Relaxed structures: C2/c MgGeO3(11-1) on Pnma YCuS2(100)

1 cell of MgGeO3(11-1) on 2 of YCuS2(100), with [1-10] along [001]; the film is strained by +1.7% and −4.7% in the plane and +1.4% along its normal. The learned potential PET-MAD placed the film on the substrate, for up to three pairs of terminations. DFT then relaxed up to 6 Å on each side of the interface, with the rest of the substrate held and the rest of the film rigid, and the same atoms of each slab alone.

The interface (12 Cu, 20 Ge, 20 Mg, 60 O, 24 S and 12 Y atoms), relaxed in r2SCAN+rVV10:
148
Lattice="0 6.2292 0 -7.8602 0 0 0 0 56" pbc="T T F"
S -4.909 4.713 7.593
S -0.979 4.713 7.593
Y -6.875 6.043 8.649
Y -2.945 6.043 8.649
Cu -4.9 3.857 9.698
Cu -0.97 3.857 9.698
S -4.913 1.51 9.801
S -0.983 1.51 9.801
Cu -6.877 2.311 10.924
Cu -2.947 2.311 10.924
S -6.875 4.642 10.91
S -2.945 4.642 10.91
Y -4.912 6.207 12.134
Y -0.982 6.207 12.134
S -6.878 1.491 13.066
S -2.948 1.491 13.066
S -4.913 4.606 14.297
S -0.983 4.606 14.297
Y -6.878 3.086 15.238
Y -2.948 3.086 15.238
Cu -4.913 5.463 16.413
Cu -0.983 5.463 16.413
S -4.913 1.57 16.517
S -0.983 1.57 16.517
S -6.878 4.659 17.545
S -2.948 4.659 17.545
Cu -6.878 0.766 17.649
Cu -2.948 0.766 17.649
Y -4.913 3.143 18.824
Y -0.983 3.143 18.824
S -6.878 1.623 19.765
S -2.948 1.623 19.765
S -4.913 4.738 20.996
S -0.983 4.738 20.996
Y -6.862 0.027 21.941
Y -2.973 0.038 21.917
S -0.999 1.599 23.087
Cu -4.937 3.857 23.086
Cu -1.026 3.92 23.128
S -4.905 1.507 23.198
Cu -6.899 2.394 24.024
S -2.961 4.648 24.292
S -6.882 4.699 24.296
Cu -3.474 2.433 24.72
Y -1.082 0.126 25.314
Y -4.827 5.654 26.098
S -6.705 1.451 26.231
S -3.036 1.419 26.649
O -0.984 5.431 27.358
O -6.408 4.801 27.636
O -3.814 4.561 27.811
Mg -7.479 3.104 27.973
Ge -7.238 0.058 28.164
Ge -2.243 4.86 28.437
O -0.303 1.383 28.693
O -5.505 0.475 28.978
O -1.338 3.548 29.085
Mg -2.119 1.713 29.275
Mg -5.196 4.723 29.31
O -6.311 3.123 29.686
O -2.657 5.99 29.797
Ge -5.289 1.779 30.128
O -3.679 2.341 30.335
O -7.565 5.542 30.26
Mg -0.186 3.663 30.79
O -0.979 1.811 31.161
O -4.681 4.828 31.331
Ge -7.682 0.565 31.468
Ge -3.014 5.494 31.492
O -6.004 1.181 31.684
O -1.864 4.282 31.918
Mg -2.607 2.387 32.174
O -7.085 3.771 32.542
O -3.244 0.566 32.551
Ge -5.438 4.109 32.812
O -0.213 0.106 33.174
O -4.24 2.963 33.314
Mg -4.892 1.05 33.577
Mg -0.794 4.416 33.702
O -1.445 2.503 33.962
O -5.471 5.36 34.103
Ge -0.227 1.374 34.455
O -6.45 1.793 34.708
O -2.48 4.935 34.71
Mg -3.112 3.108 35.097
O -3.787 1.198 35.349
O -7.613 4.234 35.625
Ge -2.623 0.004 35.799
Ge -5.931 4.877 35.784
O -0.94 0.647 35.958
O -4.766 3.682 36.233
Mg -5.44 1.772 36.487
O -2.103 3.089 36.876
O -6.071 6.173 36.873
Ge -0.464 3.506 37.127
O -3.08 5.748 37.48
O -7.106 2.377 37.619
Mg -7.758 0.463 37.882
Mg -3.66 3.83 38.007
O -4.312 1.916 38.268
O -0.477 4.773 38.409
Ge -3.094 0.787 38.761
O -1.456 1.207 39.013
O -5.346 4.349 39.016
Mg -5.978 2.521 39.403
O -6.654 0.612 39.654
O -2.619 3.648 39.931
Ge -0.937 4.29 40.089
Ge -5.489 5.647 40.104
O -3.807 0.06 40.263
O -7.632 3.096 40.539
Mg -0.446 1.186 40.793
O -4.969 2.502 41.181
O -1.077 5.587 41.179
Ge -3.33 2.92 41.433
O -5.946 5.162 41.785
O -2.113 1.79 41.925
Mg -2.765 6.106 42.188
Mg -6.526 3.244 42.313
O -7.178 1.33 42.574
O -3.343 4.187 42.715
Ge -5.96 0.201 43.067
O -4.308 0.506 43.345
O -0.338 3.763 43.293
Mg -0.939 1.932 43.722
O -1.667 0.024 43.964
O -5.434 3.118 44.197
Ge -3.775 3.704 44.383
Ge -0.49 5.05 44.394
O -6.684 5.709 44.554
O -2.615 2.499 44.789
Mg -3.35 0.601 45.074
O -7.775 2.084 45.513
O -3.707 4.895 45.688
Ge -6.14 2.51 45.806
O -5.079 1.154 46.149
O -0.837 4.58 46.086
Mg -1.547 2.65 46.546
O -2.266 0.8 46.742
Mg -6.15 5.728 46.726
O -5.781 3.769 46.939
Ge -1.156 5.849 47.39
Ge -3.826 4.433 47.617
O -3.242 2.844 47.747
O -7.531 0.282 47.808
Mg -3.944 1.125 47.815
O -4.787 5.704 48.244
O -2.243 4.996 48.419

The strained slab of C2/c MgGeO3(11-1) alone (20 Ge, 20 Mg and 60 O atoms), relaxed in r2SCAN+rVV10:
100
Lattice="0 6.2292 0 -7.8602 0 0 0 0 34.56" pbc="T T F"
O -1.319 5.51 6.795
O -6.627 4.803 6.987
Mg -7.457 3.142 7.403
O -3.886 4 7.407
O -0.315 1.43 7.484
Ge -7.604 6.065 7.61
Ge -2.399 4.653 7.825
O -5.623 0.51 8.291
O -1.283 3.482 8.482
Mg -5.264 4.78 8.495
Mg -2.012 1.635 8.677
O -6.33 3.124 9.08
O -2.712 5.931 9.13
Ge -5.271 1.764 9.428
O -7.716 5.608 9.538
O -3.637 2.205 9.718
Mg -0.2 3.672 10.153
O -0.941 1.777 10.436
O -4.716 4.803 10.658
Ge -7.643 0.569 10.845
Ge -3.052 5.468 10.823
O -5.986 1.157 11.034
O -1.886 4.256 11.261
Mg -2.617 2.348 11.507
O -3.224 0.518 11.93
O -7.098 3.79 11.876
Ge -5.438 4.093 12.142
O -0.223 0.085 12.515
O -4.249 2.942 12.655
Mg -4.901 1.029 12.918
Mg -0.803 4.396 13.043
O -1.454 2.482 13.303
O -5.48 5.339 13.444
Ge -0.236 1.353 13.796
O -6.459 1.772 14.049
O -2.489 4.915 14.051
Mg -3.121 3.087 14.438
O -3.796 1.178 14.69
O -7.622 4.213 14.966
Ge -5.94 4.856 15.125
Ge -2.632 6.212 15.14
O -0.949 0.626 15.299
O -4.775 3.662 15.574
Mg -5.449 1.752 15.828
O -2.112 3.068 16.217
O -6.08 6.153 16.214
Ge -0.473 3.485 16.468
O -3.089 5.728 16.821
O -7.116 2.356 16.96
Mg -7.768 0.443 17.223
Mg -3.669 3.809 17.348
O -4.321 1.895 17.609
O -0.486 4.753 17.75
Ge -3.103 0.766 18.102
O -1.465 1.186 18.354
O -5.355 4.328 18.357
Mg -5.987 2.501 18.744
O -6.663 0.591 18.995
O -2.628 3.627 19.272
Ge -0.946 4.269 19.43
Ge -5.498 5.626 19.445
O -3.816 0.04 19.604
O -7.641 3.075 19.88
Mg -0.456 1.165 20.134
O -4.978 2.482 20.522
O -1.086 5.566 20.52
Ge -3.339 2.899 20.774
O -5.955 5.141 21.127
O -2.122 1.769 21.266
Mg -2.774 6.085 21.529
Mg -6.535 3.223 21.654
O -7.187 1.309 21.915
O -3.352 4.166 22.056
Ge -5.969 0.18 22.407
O -0.347 3.742 22.634
O -4.317 0.485 22.686
Mg -0.948 1.911 23.063
O -1.676 0.004 23.305
O -5.443 3.097 23.538
Ge -3.784 3.683 23.724
Ge -0.499 5.029 23.735
O -6.694 5.688 23.895
O -2.624 2.478 24.13
Mg -3.359 0.58 24.415
O -7.784 2.063 24.854
O -3.716 4.874 25.029
Ge -6.149 2.49 25.146
O -0.846 4.559 25.427
O -5.088 1.133 25.49
Mg -1.556 2.629 25.887
O -2.275 0.779 26.083
Mg -6.159 5.707 26.067
O -5.79 3.748 26.28
Ge -1.165 5.829 26.731
Ge -3.836 4.412 26.958
O -7.54 0.261 27.149
O -3.251 2.823 27.088
Mg -3.953 1.105 27.156
O -4.796 5.684 27.585
O -2.252 4.976 27.76
